Relaxed crystal structures

TmHCl2 (P63/mmc), relaxed in optB86b-vdW:
{"group": "P6_3/mmc", "cell": {"a": 3.652, "c": 12.936}, "sites": [["Tm", "2b", 0, 0, 0.25], ["H", "2c", "1/3", "2/3", 0.25], ["Cl", "4f", "1/3", "2/3", 0.6154]]}

CsLiCl2 (P4/nmm), relaxed in optB86b-vdW:
{"group": "P4/nmm", "origin": 2, "cell": {"a": 4.862, "c": 9.367}, "sites": [["Cs", "2c", 0.25, 0.25, 0.6967], ["Li", "2c", 0.25, 0.25, 0.0814], ["Cl", "2a", 0.75, 0.25, 0], ["Cl", "2c", 0.25, 0.25, 0.3318]]}

LiHCl2 (P-421m), relaxed in optB86b-vdW:
{"group": "P-42_1m", "cell": {"a": 5.903, "c": 4.158}, "sites": [["Li", "2a", 0, 0, 0], ["H", "2c", 0, 0.5, 0.255], ["Cl", "4e", 0.1876, 0.6876, 0.259]]}

LiHCl2 (P-421m), relaxed in r2SCAN+rVV10:
{"group": "P-42_1m", "cell": {"a": 5.893, "c": 4.092}, "sites": [["Li", "2a", 0, 0, 0], ["H", "2c", 0, 0.5, 0.2556], ["Cl", "4e", 0.1865, 0.6865, 0.2592]]}

LiHCl2 (Pnnm), relaxed in optB86b-vdW:
{"group": "Pnnm", "cell": {"a": 5.534, "b": 6.334, "c": 3.724}, "sites": [["Li", "2a", 0, 0, 0], ["H", "2c", 0, 0.5, 0], ["Cl", "4g", 0.2272, 0.3527, 0]]}

LiHCl2 (Cm), relaxed in optB86b-vdW:
{"group": "Cm", "cell": {"a": 6.708, "b": 3.899, "c": 6.789, "beta": 119.15}, "sites": [["Li", "2a", 0.0634, 0, 0.109], ["H", "2a", 0.3171, 0, 0.6696], ["Cl", "2a", 0.3432, 0, -0.0082], ["Cl", "2a", 0.3712, 0, 0.5048]]}

LuCl2F (P63/mmc), relaxed in r2SCAN+rVV10:
{"group": "P6_3/mmc", "cell": {"a": 3.83, "c": 12.837}, "sites": [["Lu", "2b", 0, 0, 0.25], ["F", "2c", "1/3", "2/3", 0.25], ["Cl", "4f", "1/3", "2/3", 0.6146]]}

LuCl2F (Immm), relaxed in optB86b-vdW:
{"group": "Immm", "cell": {"a": 3.848, "b": 4.264, "c": 11.646}, "sites": [["Lu", "2a", 0, 0, 0], ["F", "2d", 0.5, 0, 0.5], ["Cl", "4j", 0.5, 0, 0.1505]]}

YCl2F (P63/mmc), relaxed in r2SCAN+rVV10:
{"group": "P6_3/mmc", "cell": {"a": 3.897, "c": 12.843}, "sites": [["Y", "2b", 0, 0, 0.25], ["F", "2c", "1/3", "2/3", 0.25], ["Cl", "4f", "1/3", "2/3", 0.6135]]}

AcCl2F (P63/mmc), relaxed in r2SCAN+rVV10:
{"group": "P6_3/mmc", "cell": {"a": 4.319, "c": 12.696}, "sites": [["Ac", "2b", 0, 0, 0.25], ["F", "2c", "1/3", "2/3", 0.25], ["Cl", "4f", "1/3", "2/3", 0.6084]]}

AlCl2F (Immm), relaxed in optB86b-vdW:
{"group": "Immm", "cell": {"a": 3.348, "b": 3.665, "c": 11.868}, "sites": [["Al", "2a", 0, 0, 0], ["F", "2d", 0.5, 0, 0.5], ["Cl", "4j", 0.5, 0, 0.136]]}

AlCl2F (Cmc21), relaxed in optB86b-vdW:
{"group": "Cmc2_1", "cell": {"a": 12.448, "b": 6.782, "c": 5.043}, "sites": [["Al", "4a", 0, 0.1677, 0.288], ["F", "4a", 0, 0.0659, -0.0389], ["Cl", "8b", 0.1469, 0.2995, 0.3706]]}

AlCl2F (C2/m), relaxed in optB86b-vdW:
{"group": "C2/m", "cell": {"a": 5.899, "b": 9.282, "c": 6.093, "beta": 107.39}, "sites": [["Al", "4g", 0, 0.1567, 0], ["F", "4i", 0.16, 0, 0.166], ["Cl", "8j", 0.2531, 0.323, 0.2331]]}
